Relaxed structures from a DFT study of the aqueous equilibrium [Ca(H2O)8]²⁺ ⇌ [Ca(OH)(H2O)6]⁺ + H2O + H⁺

They can include metastable forms and fragments. Learned potentials proposed many of the starting structures.

A dissolved species (1 Ca, 14 H and 7 O atoms, charge +2, singlet), relaxed in B3LYP-D4 in a continuum of water:
22
pbc="F F F"
Ca -0.003 -0.006 -0.019
O 1.754 1.591 -0.509
O 0.434 -0.13 -2.403
O 1.359 -1.974 -0.043
O -1.363 1.963 0.071
O -1.273 -1.14 1.703
O -1.987 -0.913 -1.082
O 1.025 0.57 2.09
H -2.247 -0.698 -1.991
H 0.031 -0.796 -2.981
H 2.08 2.248 0.125
H 0.718 0.341 2.981
H -1.073 2.824 0.408
H -0.958 -1.323 2.601
H 1.652 -2.473 0.734
H -2.816 -1.1 -0.615
H 1.862 1.043 2.215
H -2.331 1.968 0.141
H 1.293 0.073 -2.806
H 1.929 -2.263 -0.772
H 1.878 1.993 -1.382
H -1.966 -1.797 1.534

A dissolved species (1 Ca, 16 H and 8 O atoms, charge +2, singlet), relaxed in B3LYP-D4 in a continuum of water:
25
pbc="F F F"
Ca -0.029 0.042 0.026
O -1.909 -0.282 -1.559
O -1.927 1.228 1.042
O 0.708 2.352 0.516
O 0.659 1.093 -2.1
O 0.664 -2.002 -1.163
O 2.44 -0.154 0.143
O -1.43 -1.765 0.984
O 0.53 -0.089 2.423
H -1.761 -0.41 -2.509
H -2.668 0.318 -1.502
H -2.05 2.186 0.959
H -2.821 0.855 1.069
H 0.916 2.6 1.43
H 1.393 2.778 -0.023
H 1.591 1.326 -2.232
H 0.371 0.717 -2.945
H 1.298 -1.946 -1.895
H -0.01 -2.631 -1.463
H 2.94 0.351 0.802
H 2.861 -1.027 0.122
H -1.09 -2.338 1.688
H -1.922 -2.354 0.392
H -0.121 -0.358 3.088
H 1.365 -0.494 2.705

A dissolved species (1 Ca, 12 H and 6 O atoms, charge +2, singlet), relaxed in B3LYP-D4 in a continuum of water:
19
pbc="F F F"
Ca -0.001 0.002 0.005
O -2.228 0.041 -0.782
O -0.743 0.518 2.187
O 0.203 2.304 -0.488
O 2.227 -0.026 0.79
O -0.207 -2.305 0.475
O 0.748 -0.523 -2.174
H -0.485 -2.712 1.311
H -0.001 3.051 0.097
H -2.844 -0.706 -0.83
H 0.199 -0.643 -2.964
H 2.843 0.723 0.822
H -1.655 0.662 2.482
H 1.661 -0.682 -2.46
H 2.715 -0.785 1.146
H -2.708 0.804 -1.14
H -0.19 0.622 2.978
H 0.47 2.696 -1.334
H -0.004 -3.042 -0.122

A dissolved species (1 Ca, 18 H and 9 O atoms, charge +2, singlet), relaxed in B3LYP-D4 in a continuum of water:
28
pbc="F F F"
Ca -0.013 -0.018 0.024
O 0.602 1.719 -1.684
O -2.033 -1.26 1.006
O -1.583 -0.568 -1.825
O 0.474 -2.438 0.255
O 0.114 -0.232 2.498
O 0.952 2.189 1.193
O 1.24 -0.904 -2.143
O 2.457 0.052 0.377
O -1.836 1.605 0.415
H -0.089 2.269 -2.082
H 0.891 1.112 -2.388
H -2.885 -0.8 1.054
H -2.243 -2.137 0.649
H -1.475 -0.139 -2.687
H -2.532 -0.513 -1.635
H 1.278 -2.784 -0.162
H 0.435 -2.866 1.124
H -0.481 -0.939 2.792
H 0.95 -0.386 2.963
H 0.664 2.408 2.092
H 0.966 3.032 0.716
H 2.159 -1.195 -2.047
H 0.815 -1.587 -2.685
H 2.903 -0.629 0.903
H 2.488 0.863 0.916
H -1.582 2.538 0.495
H -2.635 1.606 -0.134

A dissolved species (1 Ca, 14 H and 7 O atoms, charge +2, singlet), relaxed in B3LYP-D4 in a continuum of water:
22
pbc="F F F"
Ca 0.013 0.006 -0.014
O 1.704 1.679 -0.49
O 0.481 -0.09 -2.392
O 1.401 -1.942 -0.044
O -1.39 1.945 0.064
O -1.308 -1.047 1.719
O -1.918 -0.992 -1.092
O 1.109 0.511 2.081
H -2.145 -0.848 -2.024
H 0.089 -0.744 -2.992
H 2.028 2.325 0.157
H 0.959 0.081 2.936
H -1.096 2.831 0.325
H -1.115 -1.067 2.669
H 1.622 -2.502 0.715
H -2.762 -1.156 -0.645
H 1.936 1.007 2.182
H -2.348 1.934 0.213
H 1.35 0.116 -2.771
H 1.621 -2.465 -0.83
H 1.78 2.119 -1.35
H -2.012 -1.699 1.582

A dissolved species (1 Ca, 14 H and 7 O atoms, charge +2, singlet), relaxed in B3LYP-D4 in a continuum of water:
22
pbc="F F F"
Ca 0 -0.015 -0.02
O 1.797 1.534 -0.513
O 0.405 -0.123 -2.409
O 1.371 -1.977 -0.056
O -1.346 1.963 0.081
O -1.232 -1.205 1.695
O -2.008 -0.891 -1.063
O 0.999 0.568 2.108
H -2.281 -0.658 -1.964
H -0.016 -0.777 -2.989
H 2.179 2.167 0.113
H 0.572 0.461 2.972
H -1.066 2.818 0.442
H -0.886 -1.424 2.574
H 1.646 -2.48 0.726
H -2.832 -1.066 -0.582
H 1.699 1.224 2.244
H -2.315 1.977 0.099
H 1.26 0.073 -2.823
H 2.008 -2.205 -0.751
H 1.951 1.916 -1.391
H -1.904 -1.879 1.508

A dissolved species with 12 outer waters (1 Ca, 40 H and 20 O atoms, charge +2, singlet), relaxed in B3LYP-D4 in a continuum of water:
61
pbc="F F F"
Ca -0.323 0.322 0.528
O -2.106 0.276 -1.266
O -2.305 1.55 1.402
O 0.456 2.6 1.12
O 0.61 1.324 -1.613
O 0.219 -1.814 -0.678
O 2.129 -0.095 0.86
O -1.615 -1.582 1.577
O 0.091 0.359 3.065
H -1.722 0.054 -2.141
H -2.429 1.203 -1.341
H -2.617 2.156 0.697
H -3.064 0.96 1.597
H 1.309 2.667 1.583
H 0.449 3.278 0.417
H 1.572 1.129 -1.708
H 0.194 0.908 -2.4
H 0.719 -1.798 -1.527
H -0.574 -2.372 -0.829
H 2.477 0.472 1.585
H 2.283 -1.025 1.132
H -1.088 -1.993 2.298
H -1.808 -2.304 0.937
H -0.653 0.73 3.564
H 0.195 -0.564 3.393
O 3.142 0.31 -1.647
H 4.034 0.72 -1.727
H 2.975 0.144 -0.689
O -4.099 -0.548 1.887
H -4.578 -0.719 2.71
H -3.236 -1.027 1.961
O -0.182 3.871 -1.285
H 0.163 4.539 -1.896
H 0.187 2.998 -1.578
O -4.228 -1.419 -0.817
H -3.531 -0.758 -1.046
H -4.419 -1.213 0.122
O -2.74 2.949 -0.979
H -3.455 3.492 -1.34
H -1.897 3.433 -1.159
O 1.7 -1.559 -2.982
H 2.364 -0.928 -2.605
H 2.199 -2.297 -3.362
O 1.862 -2.818 1.262
H 1.257 -2.647 0.497
H 2.429 -3.561 1.008
O -0.614 -0.219 -3.586
H -0.72 0.089 -4.498
H 0.189 -0.79 -3.574
O 5.632 1.45 -1.991
H 5.681 2.377 -1.708
H 6.338 1.007 -1.492
O 2.477 1.694 2.914
H 1.655 1.263 3.245
H 3.09 1.733 3.663
O -2.182 -3.198 -0.584
H -2.414 -4.138 -0.584
H -3.023 -2.693 -0.735
O 0.286 -2.348 3.423
H 0.32 -2.964 4.169
H 0.937 -2.666 2.752

A dissolved species with 12 outer waters (1 Ca, 40 H and 20 O atoms, charge +2, singlet), relaxed in B3LYP-D4 in a continuum of water:
61
pbc="F F F"
Ca 0.019 0.296 -0.011
O -1.83 -0.541 -1.647
O -1.938 1.476 0.732
O 0.961 2.692 0.586
O 0.068 1.669 -1.976
O 0.938 -1.704 -1.256
O 2.544 0.161 0.251
O -1.091 -1.734 1.032
O 0.452 0.312 2.511
H -1.608 -0.322 -2.574
H -2.772 -0.284 -1.498
H -1.839 2.318 1.228
H -2.61 0.93 1.194
H 1.648 2.604 1.28
H 1.426 3.091 -0.18
H 0.774 2.335 -2.116
H -0.113 1.246 -2.843
H 1.367 -1.489 -2.119
H 0.24 -2.362 -1.455
H 2.857 0.705 1.003
H 2.811 -0.76 0.463
H -0.511 -2.13 1.719
H -1.256 -2.443 0.378
H -0.32 0.592 3.026
H 0.644 -0.611 2.804
O 2.635 -2.571 0.66
H 2.036 -2.462 -0.122
H 3.296 -3.236 0.417
O 3.545 0.988 -2.138
H 4.51 0.911 -2.166
H 3.272 0.664 -1.239
O 0.941 -2.359 2.785
H 1.062 -2.965 3.532
H 1.64 -2.573 2.12
O -1.183 3.938 1.734
H -1.007 4.033 2.683
H -0.332 3.618 1.345
O -4.423 -0.032 -0.921
H -5.027 -0.712 -1.254
H -4.242 -0.281 0.018
O 2.087 -0.828 -3.586
H 2.652 -1.407 -4.12
H 2.688 -0.157 -3.176
O -1.421 -3.167 -1.332
H -1.929 -3.834 -1.814
H -1.772 -2.279 -1.598
O -3.533 -0.571 1.605
H -2.718 -1.119 1.539
H -3.987 -0.81 2.446
O 2.726 1.784 2.509
H 3.229 2.044 3.294
H 1.948 1.263 2.817
O 2.232 3.361 -1.809
H 2.87 2.637 -2.015
H 2.503 4.136 -2.323
O -0.483 0.014 -4.094
H -0.657 0.309 -5
H 0.439 -0.336 -4.087
O -4.922 -1.158 3.923
H -4.528 -0.786 4.727
H -5.006 -2.106 4.11

A dissolved species with 12 outer waters (1 Ca, 42 H and 21 O atoms, charge +2, singlet), relaxed in B3LYP-D4 in a continuum of water:
64
pbc="F F F"
Ca 0.47 -0.11 0.425
O 0.668 1.585 -1.477
O -1.347 -1.865 1.452
O -0.713 -1.116 -1.519
O 1.536 -2.339 0.522
O 0.855 -0.491 2.867
O 1.126 2.005 1.489
O 2.722 -1.451 -2.72
O 2.853 -0.003 -0.282
O -1.74 0.951 0.729
H 0.173 2.436 -1.43
H 0.506 1.204 -2.365
H -1.939 -1.388 2.053
H -1.952 -2.386 0.874
H -0.377 -0.766 -2.379
H -1.66 -0.851 -1.466
H 1.643 -2.937 -0.25
H 1.29 -2.906 1.275
H 0.877 -1.436 3.136
H 1.619 -0.067 3.284
H 0.568 2.399 2.191
H 1.482 2.786 1.007
H 2.813 -0.973 -1.867
H 2.408 -2.346 -2.463
H 3.524 -0.423 0.276
H 3.239 0.845 -0.599
H -1.916 1.919 0.705
H -2.445 0.516 0.204
O 0.441 -3.21 2.965
H 0.185 -3.876 3.62
H -0.387 -2.915 2.512
O -1.649 0.661 3.53
H -1.879 0.753 2.579
H -0.776 0.214 3.489
O -3.057 -3.25 -0.216
H -2.438 -3.645 -0.874
H -3.615 -3.97 0.112
O -2.046 3.683 1.024
H -2.92 4.078 1.162
H -1.6 3.674 1.907
O 2.027 4.32 0.183
H 1.19 4.391 -0.326
H 2.631 3.845 -0.426
O -0.435 4.068 -1.113
H -1.091 4.029 -0.374
H -0.83 4.621 -1.803
O 3.258 2.43 -1.469
H 3.689 2.499 -2.334
H 2.316 2.176 -1.648
O 1.72 -3.88 -1.771
H 2.141 -4.752 -1.802
H 0.756 -4.026 -1.928
O -0.662 3.185 3.31
H -0.47 3.696 4.11
H -1.063 2.328 3.604
O -1.015 -3.768 -2.001
H -0.892 -2.787 -1.887
H -1.327 -3.884 -2.912
O -3.362 -0.606 -0.92
H -4.056 -0.379 -1.556
H -3.492 -1.554 -0.688
O 0.599 -0.097 -3.665
H 0.404 -0.222 -4.606
H 1.422 -0.621 -3.46

A dissolved species with 12 outer waters (1 Ca, 42 H and 21 O atoms, charge +2, singlet), relaxed in B3LYP-D4 in a continuum of water:
64
pbc="F F F"
Ca 0.332 -0.324 -0.504
O 1.091 1.602 -1.824
O -1.798 -1.43 0.336
O -1.46 -0.034 -2.285
O 0.758 -2.835 -0.179
O 0.851 -0.77 1.975
O 2.77 2.107 1.43
O 1.141 -1.249 -2.713
O 2.757 -0.132 -0.226
O -0.825 1.55 0.58
H 1.353 2.423 -1.356
H 0.659 1.908 -2.654
H -2.456 -0.769 0.649
H -2.228 -1.918 -0.401
H -0.985 -0.008 -3.131
H -2.011 -0.85 -2.331
H 1.712 -2.941 0.059
H 0.268 -3.123 0.606
H 0.206 -1.394 2.379
H 1.729 -1.081 2.281
H 2.089 1.986 2.118
H 2.375 2.772 0.825
H 2.102 -1.342 -2.793
H 0.781 -2.143 -2.893
H 3.162 -0.953 0.115
H 2.907 0.58 0.439
H -0.905 2.436 0.161
H -1.732 1.328 0.892
O -0.204 -3.697 -2.549
H 0.176 -3.602 -1.64
H 0.008 -4.594 -2.847
O 1.568 3.924 -0.365
H 0.606 4.124 -0.443
H 2.032 4.669 -0.775
O 3.389 -2.764 0.559
H 4.123 -3.355 0.336
H 3.469 -2.563 1.52
O -3.192 0.596 1.567
H -4.077 0.99 1.559
H -2.928 0.485 2.517
O 3.269 -1.71 3.07
H 3.138 -2.208 3.892
H 3.949 -1.049 3.278
O -0.172 2.476 -4.145
H -1.044 2.649 -3.724
H 0.148 3.344 -4.434
O -1.254 -2.309 2.841
H -1.257 -3.254 3.054
H -1.564 -2.223 1.907
O -2.607 -2.517 -2.06
H -3.414 -2.949 -2.376
H -1.847 -3.089 -2.329
O -2.429 2.532 -2.549
H -2.261 1.575 -2.369
H -3.359 2.603 -2.813
O -2.05 0.148 3.994
H -1.253 0.701 3.85
H -1.766 -0.758 3.745
O -1.169 4.023 -0.644
H -1.692 3.596 -1.367
H -1.784 4.6 -0.169
O 0.334 1.61 3.148
H -0.132 1.899 2.335
H 0.604 0.699 2.872
